Relaxed crystal structures

CoCd3In8Sn4As16 (I-4m2), relaxed in r2SCAN+rVV10:
{"group": "I-4m2", "cell": {"a": 8.555, "c": 24.049}, "sites": [["Co", "2a", 0, 0, 0], ["Cd", "2b", 0, 0, 0.5], ["Cd", "2c", 0, 0.5, 0.25], ["Cd", "2d", 0, 0.5, 0.75], ["In", "16j", 0.2446, 0.2459, 0.1235], ["Sn", "4e", 0, 0, 0.2532], ["Sn", "4f", 0, 0.5, 0.5005], ["As", "8i", 0.2344, 0, 0.9437], ["As", "8i", 0.2458, 0, 0.189], ["As", "8i", 0.2521, 0, 0.4372], ["As", "8i", 0.2525, 0, 0.6853]]}

OsCd3In8Sn4As16 (I-4m2), relaxed in r2SCAN+rVV10:
{"group": "I-4m2", "cell": {"a": 8.622, "c": 23.883}, "sites": [["Os", "2a", 0, 0, 0], ["Cd", "2b", 0, 0, 0.5], ["Cd", "2c", 0, 0.5, 0.25], ["Cd", "2d", 0, 0.5, 0.75], ["In", "16j", 0.2441, 0.2473, 0.1234], ["Sn", "4e", 0, 0, 0.254], ["Sn", "4f", 0, 0.5, 0.5009], ["As", "8i", 0.226, 0, 0.0555], ["As", "8i", 0.2453, 0, 0.8105], ["As", "8i", 0.2539, 0, 0.3154], ["As", "8i", 0.2535, 0, 0.5622]]}

CoCd4In7Sn4As16 (I-4), relaxed in r2SCAN+rVV10:
{"group": "I-4", "cell": {"a": 8.559, "c": 23.93}, "sites": [["Co", "2a", 0, 0, 0], ["Cd", "8g", 0.2421, 0.247, 0.1223], ["In", "2b", 0, 0, 0.5], ["In", "2c", 0, 0.5, 0.25], ["In", "2d", 0, 0.5, 0.75], ["In", "4e", 0, 0, 0.2533], ["In", "4f", 0, 0.5, 0.0015], ["Sn", "8g", 0.2435, 0.7545, 0.123], ["As", "8g", 0.0001, 0.2472, 0.8121], ["As", "8g", 0.0016, 0.2541, 0.3156], ["As", "8g", 0.0018, 0.7485, 0.5631], ["As", "8g", 0.0026, 0.7709, 0.0558]]}

CrCd4In7Sn4As16 (I-4), relaxed in r2SCAN+rVV10:
{"group": "I-4", "cell": {"a": 8.609, "c": 23.88}, "sites": [["Cr", "2a", 0, 0, 0], ["Cd", "8g", 0.2431, 0.2471, 0.1229], ["In", "2b", 0, 0, 0.5], ["In", "2c", 0, 0.5, 0.25], ["In", "2d", 0, 0.5, 0.75], ["In", "4e", 0, 0, 0.2524], ["In", "4f", 0, 0.5, 0.0002], ["Sn", "8g", 0.2469, 0.7522, 0.1236], ["As", "8g", 0.0014, 0.2478, 0.8124], ["As", "8g", 0.001, 0.2531, 0.3149], ["As", "8g", 0.0009, 0.7496, 0.5632], ["As", "8g", 0.0046, 0.7624, 0.0572]]}

FeCd3In8Sn4As16 (I-4m2), relaxed in r2SCAN+rVV10:
{"group": "I-4m2", "cell": {"a": 8.582, "c": 24.002}, "sites": [["Fe", "2a", 0, 0, 0], ["Cd", "2b", 0, 0, 0.5], ["Cd", "2c", 0, 0.5, 0.25], ["Cd", "2d", 0, 0.5, 0.75], ["In", "16j", 0.2458, 0.2464, 0.1237], ["Sn", "4e", 0, 0, 0.2528], ["Sn", "4f", 0, 0.5, 0.5001], ["As", "8i", 0.2378, 0, 0.9428], ["As", "8i", 0.246, 0, 0.1889], ["As", "8i", 0.2523, 0, 0.4374], ["As", "8i", 0.2519, 0, 0.6856]]}

RuCd3In8Sn4As16 (I-4m2), relaxed in r2SCAN+rVV10:
{"group": "I-4m2", "cell": {"a": 8.615, "c": 23.855}, "sites": [["Ru", "2a", 0, 0, 0], ["Cd", "2b", 0, 0, 0.5], ["Cd", "2c", 0, 0.5, 0.25], ["Cd", "2d", 0, 0.5, 0.75], ["In", "16j", 0.2443, 0.246, 0.1232], ["Sn", "4e", 0, 0, 0.254], ["Sn", "4f", 0, 0.5, 0.5005], ["As", "8i", 0.2282, 0, 0.0549], ["As", "8i", 0.2452, 0, 0.8106], ["As", "8i", 0.2532, 0, 0.5624], ["As", "8i", 0.2539, 0, 0.3155]]}

MnCd4In8Sn3As16 (I-4m2), relaxed in r2SCAN+rVV10:
{"group": "I-4m2", "cell": {"a": 8.591, "c": 23.942}, "sites": [["Mn", "2a", 0, 0, 0], ["Cd", "4e", 0, 0, 0.2503], ["Cd", "4f", 0, 0.5, 0.0032], ["In", "16j", 0.2459, 0.2496, 0.1232], ["Sn", "2b", 0, 0, 0.5], ["Sn", "2c", 0, 0.5, 0.25], ["Sn", "2d", 0, 0.5, 0.75], ["As", "8i", 0.2343, 0, 0.9417], ["As", "8i", 0.2502, 0, 0.4384], ["As", "8i", 0.2512, 0, 0.1874], ["As", "8i", 0.2521, 0, 0.6869]]}

NiCd4In7Sn4As16 (I-4), relaxed in r2SCAN+rVV10:
{"group": "I-4", "cell": {"a": 8.551, "c": 23.923}, "sites": [["Ni", "2a", 0, 0, 0], ["Cd", "8g", 0.2423, 0.2466, 0.1222], ["In", "2b", 0, 0, 0.5], ["In", "2c", 0, 0.5, 0.25], ["In", "2d", 0, 0.5, 0.75], ["In", "4e", 0, 0, 0.2539], ["In", "4f", 0, 0.5, 0.0014], ["Sn", "8g", 0.2425, 0.7556, 0.1228], ["As", "8g", 0, 0.2467, 0.8119], ["As", "8g", 0.002, 0.2549, 0.3161], ["As", "8g", 0.0023, 0.7485, 0.5631], ["As", "8g", 0.0018, 0.7735, 0.0549]]}
